Relaxed structures from a DFT study of one Cr atom on free-standing pristine graphene, at 4% biaxial tension

They can include metastable forms and reference structures, such as a clean host or a free molecule. Learned potentials proposed many of the starting structures, and made any amorphous part.

A slab (C72Cr, net moment 3 μB), relaxed in r2SCAN+rVV10:
73
Lattice="15.3176 0 0 -7.6588 13.2655 0 0 0 14" pbc="T T F"
C 1.285 0.743 5.993
C 3.834 0.738 5.996
C 6.383 0.737 5.996
C 8.933 0.737 5.996
C 11.482 0.738 5.996
C 14.03 0.742 5.994
C -0.001 1.485 5.993
C 2.561 1.48 5.995
C 5.107 1.475 5.996
C 7.657 1.475 5.996
C 10.208 1.475 5.996
C 12.754 1.48 5.997
C 5.106 2.949 5.996
C 7.658 2.948 5.996
C 10.209 2.949 5.996
C -0.001 2.959 5.995
C 2.555 2.952 5.996
C 12.76 2.952 5.997
C -1.28 3.69 5.996
C 1.277 3.69 5.996
C 3.83 3.687 5.996
C 6.381 3.685 5.996
C 8.933 3.685 5.996
C 11.485 3.687 5.997
C -1.278 5.161 5.996
C 1.276 5.162 5.996
C 3.829 5.16 5.996
C 6.381 5.159 5.996
C 8.934 5.159 5.996
C 11.487 5.16 5.996
C -2.555 5.897 5.996
C -0.001 5.898 5.996
C 2.552 5.897 5.996
C 5.105 5.896 5.996
C 7.657 5.896 5.996
C 10.21 5.896 5.996
C -2.554 7.37 5.996
C -0.001 7.37 5.996
C 2.551 7.37 5.996
C 5.104 7.369 5.996
C 7.658 7.368 5.996
C 10.211 7.369 5.996
C -3.83 8.106 5.996
C -1.278 8.107 5.996
C 1.275 8.107 5.996
C 3.827 8.106 5.996
C 6.38 8.104 5.996
C 8.935 8.104 5.996
C -3.829 9.579 5.996
C -1.277 9.58 5.996
C 1.275 9.58 5.996
C 3.826 9.579 5.996
C 6.379 9.576 5.996
C 8.936 9.576 5.996
C -5.104 10.314 5.996
C -2.553 10.317 5.996
C -0.001 10.318 5.996
C 2.55 10.317 5.996
C 5.101 10.313 5.996
C 7.657 10.307 5.995
C -5.098 11.786 5.997
C -2.551 11.791 5.996
C -0.001 11.791 5.996
C 2.549 11.791 5.996
C 5.095 11.786 5.995
C 7.657 11.78 5.993
C -6.374 12.523 5.994
C -3.826 12.528 5.996
C -1.276 12.529 5.996
C 1.274 12.529 5.996
C 3.823 12.528 5.996
C 6.371 12.523 5.993
Cr 0.001 0.002 8.007

A slab (C72Cr, net moment 4 μB), relaxed in r2SCAN+rVV10:
73
Lattice="15.3176 0 0 -7.6588 13.2655 0 0 0 14" pbc="T T F"
C 1.284 0.718 5.872
C 3.831 0.726 5.869
C 6.382 0.726 5.869
C 8.933 0.726 5.869
C 11.484 0.726 5.869
C 14.031 0.718 5.871
C -0.002 1.455 5.892
C 2.558 1.462 5.869
C 5.107 1.465 5.869
C 7.657 1.464 5.869
C 10.208 1.465 5.869
C 12.757 1.462 5.868
C -0.002 2.946 5.891
C 2.558 2.94 5.868
C 5.107 2.937 5.869
C 7.657 2.938 5.869
C 10.207 2.937 5.869
C 12.756 2.94 5.869
C -1.287 3.684 5.872
C 1.284 3.684 5.871
C 3.831 3.676 5.869
C 6.382 3.675 5.869
C 8.933 3.675 5.87
C 11.484 3.676 5.87
C 6.382 5.148 5.87
C 8.933 5.148 5.87
C -1.281 5.153 5.87
C 1.278 5.154 5.871
C 3.83 5.15 5.87
C 11.485 5.15 5.87
C -2.557 5.889 5.87
C -0.001 5.89 5.872
C 2.554 5.889 5.87
C 5.105 5.887 5.87
C 7.657 5.886 5.87
C 10.209 5.887 5.87
C -2.556 7.361 5.87
C -0.001 7.36 5.872
C 2.553 7.361 5.87
C 5.104 7.36 5.87
C 7.657 7.359 5.87
C 10.21 7.36 5.87
C -3.831 8.097 5.87
C -1.278 8.098 5.871
C 1.275 8.098 5.871
C 3.828 8.097 5.87
C 6.381 8.097 5.87
C 8.933 8.097 5.871
C -3.831 9.57 5.87
C -1.278 9.57 5.87
C 1.275 9.57 5.87
C 3.827 9.57 5.87
C 6.38 9.569 5.871
C 8.934 9.569 5.871
C -5.106 10.306 5.87
C -2.554 10.308 5.87
C -0.001 10.308 5.87
C 2.551 10.308 5.87
C 5.103 10.306 5.87
C 7.657 10.307 5.872
C -5.105 11.778 5.87
C -2.554 11.78 5.87
C -0.002 11.781 5.87
C 2.551 11.78 5.87
C 5.102 11.778 5.87
C 7.657 11.777 5.872
C -6.381 12.514 5.87
C -3.829 12.517 5.87
C -1.277 12.519 5.87
C 1.274 12.519 5.87
C 3.826 12.517 5.87
C 6.378 12.514 5.871
Cr 0.016 2.204 8.132

A slab (C72Cr, net moment 4 μB), relaxed in r2SCAN+rVV10:
73
Lattice="15.3176 0 0 -7.6588 13.2655 0 0 0 14" pbc="T T F"
C 1.282 0.733 5.89
C 3.833 0.737 5.87
C 6.383 0.737 5.869
C 8.934 0.737 5.869
C 11.483 0.736 5.869
C 14.028 0.734 5.871
C -0.009 1.478 5.891
C 2.563 1.478 5.87
C 5.108 1.475 5.869
C 7.658 1.474 5.869
C 10.208 1.474 5.87
C 12.758 1.474 5.87
C 5.107 2.949 5.869
C 7.658 2.948 5.869
C 10.209 2.948 5.87
C 12.76 2.95 5.872
C -0.005 2.96 5.871
C 2.557 2.953 5.867
C -1.281 3.69 5.87
C 1.276 3.692 5.868
C 3.83 3.688 5.868
C 6.382 3.686 5.869
C 8.934 3.686 5.87
C 11.486 3.686 5.871
C -1.279 5.163 5.869
C 1.276 5.162 5.868
C 3.829 5.161 5.868
C 6.382 5.16 5.869
C 8.934 5.159 5.87
C 11.486 5.16 5.87
C -2.556 5.898 5.87
C -0.002 5.899 5.869
C 2.553 5.898 5.868
C 5.105 5.897 5.868
C 7.657 5.896 5.869
C 10.21 5.896 5.87
C -2.554 7.37 5.87
C -0.002 7.371 5.869
C 2.552 7.371 5.868
C 5.104 7.37 5.868
C 7.657 7.369 5.869
C 10.211 7.37 5.869
C -3.831 8.106 5.869
C -1.278 8.107 5.869
C 1.275 8.108 5.869
C 3.828 8.107 5.868
C 6.38 8.106 5.868
C 8.934 8.106 5.869
C -3.83 9.579 5.869
C -1.278 9.581 5.87
C 1.275 9.581 5.869
C 3.827 9.58 5.868
C 6.379 9.579 5.868
C 8.935 9.578 5.869
C -5.107 10.314 5.869
C -2.554 10.317 5.87
C -0.002 10.318 5.869
C 2.551 10.317 5.869
C 5.103 10.315 5.868
C 7.656 10.315 5.868
C -5.105 11.787 5.87
C -2.553 11.791 5.871
C -0.002 11.791 5.869
C 2.55 11.791 5.869
C 5.102 11.789 5.868
C 7.656 11.785 5.868
C -6.381 12.516 5.871
C -3.828 12.527 5.872
C -1.277 12.528 5.87
C 1.275 12.529 5.869
C 3.825 12.528 5.869
C 6.375 12.524 5.868
Cr 0.653 1.102 8.133

A slab (C72Cr), relaxed in r2SCAN+rVV10:
73
Lattice="15.3176 0 0 -7.6588 13.2655 0 0 0 14" pbc="T T F"
Cr 15.159 0 6.311
C 13.471 0.675 6.692
C 5.812 12.59 6.693
C 12.528 1.516 7.26
C 4.869 11.749 7.258
C 0.276 1.503 7.399
C 5.043 10.307 7.449
C 7.935 11.763 7.399
C 11.317 0.749 7.49
C 0.066 2.924 7.507
C 12.702 2.958 7.451
C -1.279 3.639 7.481
C 6.38 9.627 7.479
C 7.724 10.342 7.506
C 3.657 12.516 7.489
C 1.483 0.771 7.583
C 2.709 1.5 7.646
C 10.109 1.492 7.631
C 2.629 2.967 7.641
C 10.167 2.969 7.62
C 1.329 3.685 7.612
C 8.919 3.712 7.646
C 11.456 3.701 7.579
C -1.267 5.111 7.563
C 1.304 5.149 7.616
C 3.86 5.181 7.635
C 6.396 5.191 7.634
C 8.933 5.188 7.634
C 11.482 5.164 7.607
C -2.545 5.867 7.595
C 0.014 5.861 7.601
C 2.572 5.894 7.627
C 5.126 5.926 7.623
C 7.667 5.932 7.625
C 10.214 5.908 7.627
C -2.533 7.34 7.624
C 0.008 7.334 7.624
C 2.555 7.358 7.625
C 5.114 7.398 7.593
C 7.673 7.404 7.601
C 10.231 7.371 7.629
C -3.799 8.085 7.636
C -1.263 8.074 7.633
C 1.273 8.078 7.632
C 3.823 8.101 7.605
C 8.962 8.117 7.617
C 6.391 8.155 7.562
C 1.26 9.553 7.644
C 3.797 9.564 7.576
C 8.988 9.581 7.612
C -5.031 10.299 7.642
C 2.507 10.296 7.618
C -4.949 11.766 7.646
C 2.449 11.773 7.629
C -6.177 12.495 7.583
C 3.938 0.745 7.677
C 6.404 0.742 7.689
C 8.872 0.743 7.679
C 5.166 1.491 7.684
C 7.642 1.491 7.682
C 5.145 2.974 7.666
C 7.655 2.973 7.665
C 3.88 3.713 7.651
C 6.399 3.717 7.657
C -1.26 9.548 7.657
C -3.779 9.553 7.652
C -2.515 10.292 7.667
C -0.005 10.293 7.664
C -2.493 11.775 7.684
C -0.017 11.774 7.682
C -3.721 12.521 7.677
C -1.255 12.524 7.689
C 1.213 12.523 7.678
